Relaxed surfaces of AuY10P5S4 (P4/mmm)

Miller indices refer to the conventional cell with roughly a = 4.0 Å, c = 28.2 Å. A slab's termination, or an adsorbate's site, needn't be the most stable one. Unless it was free, the lattice is the bulk crystal's, which may come from another functional.

A (001) slab (1 Au, 5 P, 4 S and 10 Y atoms), relaxed in r2SCAN with the first 12 atoms held:
20
Lattice="3.9896 0 0 0 3.9896 0 0 0 40.5923" pbc="T T F"
Y 1.995 1.995 13.347
S 0 0 13.378
Y 0 0 16.161
P 1.995 1.995 16.164
S 0 0 18.953
Y 1.995 1.995 18.965
Y 0 0 21.75
P 1.995 1.995 21.75
S 0 0 24.547
Y 1.995 1.995 24.535
Y 0 0 27.339
P 1.995 1.995 27.336
Au 0 0 7.539
Y 1.995 1.995 7.8
Y 0 0 10.61
P 1.995 1.995 10.578
S 0 0 30.132
Y 1.995 1.995 30.126
Y 0 0 32.837
P 1.995 1.995 32.969

A (110) slab (4 Au, 20 P, 16 S and 40 Y atoms), relaxed in r2SCAN with the first 40 atoms held:
80
Lattice="5.6422 0 0 0 28.2 0 0 0 23.7633" pbc="T T F"
Y 0 0 10.471
Au 2.821 0 10.471
P 0 2.908 10.471
Y 2.821 2.985 10.471
Y 0 5.697 10.471
S 2.821 5.728 10.471
P 0 8.514 10.471
Y 2.821 8.511 10.471
Y 0 11.315 10.471
S 2.821 11.303 10.471
P 0 14.1 10.471
Y 2.821 14.1 10.471
Y 0 16.885 10.471
S 2.821 16.897 10.471
P 0 19.686 10.471
Y 2.821 19.689 10.471
Y 0 22.503 10.471
S 2.821 22.472 10.471
Y 2.821 25.215 10.471
P 0 25.292 10.471
Au 0 0 13.292
Y 2.821 0 13.292
P 2.821 2.908 13.292
Y 0 2.985 13.292
S 0 5.728 13.292
Y 2.821 5.697 13.292
Y 0 8.511 13.292
P 2.821 8.514 13.292
S 0 11.303 13.292
Y 2.821 11.315 13.292
Y 0 14.1 13.292
P 2.821 14.1 13.292
S 0 16.897 13.292
Y 2.821 16.885 13.292
Y 0 19.689 13.292
P 2.821 19.686 13.292
S 0 22.472 13.292
Y 2.821 22.503 13.292
Y 0 25.215 13.292
P 2.821 25.292 13.292
Au 0 0 7.521
P 2.821 2.918 7.509
P 2.821 8.517 7.53
P 2.821 14.1 7.53
P 2.821 19.683 7.53
P 2.821 25.282 7.509
Y 2.821 0 7.606
S 0 5.735 7.639
S 0 11.309 7.631
S 0 16.891 7.631
S 0 22.465 7.639
Y 0 3.003 7.776
Y 2.821 5.708 7.793
Y 0 8.519 7.804
Y 2.821 11.305 7.809
Y 0 14.1 7.804
Y 2.821 16.895 7.809
Y 0 19.681 7.804
Y 2.821 22.492 7.793
Y 0 25.197 7.776
Y 2.821 3.003 15.987
Y 0 5.708 15.97
Y 2.821 8.519 15.959
Y 0 11.305 15.954
Y 2.821 14.1 15.959
Y 0 16.895 15.954
Y 2.821 19.681 15.959
Y 0 22.492 15.97
Y 2.821 25.197 15.987
S 2.821 5.735 16.124
S 2.821 11.309 16.132
S 2.821 16.891 16.132
S 2.821 22.465 16.124
Y 0 0 16.157
Au 2.821 0 16.242
P 0 8.517 16.233
P 0 14.1 16.233
P 0 19.683 16.233
P 0 2.918 16.254
P 0 25.282 16.254

A (111) slab (4 Au, 20 P, 16 S and 40 Y atoms), relaxed in r2SCAN with the first 32 atoms held:
80
Lattice="5.6422 0 0 2.8211 28.3408 0 0 0 26.2389" pbc="T T F"
S 2.821 5.419 11.027
Y 5.642 5.388 11.024
Y 2.821 8.188 11.304
P 5.642 8.191 11.305
S 2.821 10.966 11.582
Y 5.642 10.978 11.583
Y 2.821 13.749 11.861
P 5.642 13.749 11.861
S 2.821 16.533 12.139
Y 5.642 16.52 12.138
Y 2.821 19.311 12.417
P 5.642 19.308 12.417
S 2.821 22.08 12.694
Y 5.642 22.111 12.697
Y 2.821 24.809 12.967
P 5.642 24.886 12.975
Au 2.821 27.779 13.264
Y 5.642 27.779 13.264
P 2.821 2.332 13.554
Y 5.642 2.408 13.561
Y 2.821 5.107 13.831
S 5.642 5.138 13.834
P 2.821 7.91 14.112
Y 5.642 7.907 14.111
Y 2.821 10.697 14.39
S 5.642 10.685 14.389
P 2.821 13.468 14.668
Y 5.642 13.468 14.668
Y 2.821 16.239 14.945
S 5.642 16.252 14.946
P 2.821 19.027 15.224
Y 5.642 19.03 15.224
Au 5.642 0.139 7.35
Y 2.821 0.443 7.581
P 2.821 3.097 7.768
Y 5.642 3.023 8.088
S 5.642 5.759 8.219
Y 2.821 5.771 8.384
P 2.821 8.543 8.376
Y 5.642 8.495 8.656
S 5.642 11.276 8.76
Y 2.821 11.261 8.937
P 2.821 14.054 8.932
Y 5.642 14.021 9.209
S 5.642 16.807 9.314
Y 2.821 16.79 9.491
P 2.821 19.577 9.486
Y 5.642 19.554 9.761
S 5.642 22.327 9.87
Y 2.821 22.334 10.029
P 2.821 25.078 10.046
Y 5.642 25.055 10.265
Y 2.821 27.966 10.261
Au 5.642 28.019 10.265
P 5.642 2.595 10.746
Y 2.821 2.656 10.753
Y 2.821 21.824 15.447
S 5.642 21.81 15.46
Y 5.642 24.554 15.833
P 2.821 24.67 15.821
Y 2.821 27.63 16.078
Y 2.821 2.19 16.249
Au 5.642 27.528 16.203
P 5.642 2.096 16.511
Y 5.642 4.881 16.496
S 2.821 4.881 16.653
Y 2.821 7.658 16.765
P 5.642 7.631 17.043
Y 5.642 10.422 17.038
S 2.821 10.408 17.215
Y 2.821 13.19 17.32
P 5.642 13.161 17.595
Y 5.642 15.955 17.589
S 2.821 15.936 17.767
Y 2.821 18.708 17.865
P 5.642 18.684 18.145
Y 5.642 21.478 18.118
S 2.821 21.435 18.273
Y 2.821 24.079 18.428
P 5.642 24.158 18.679
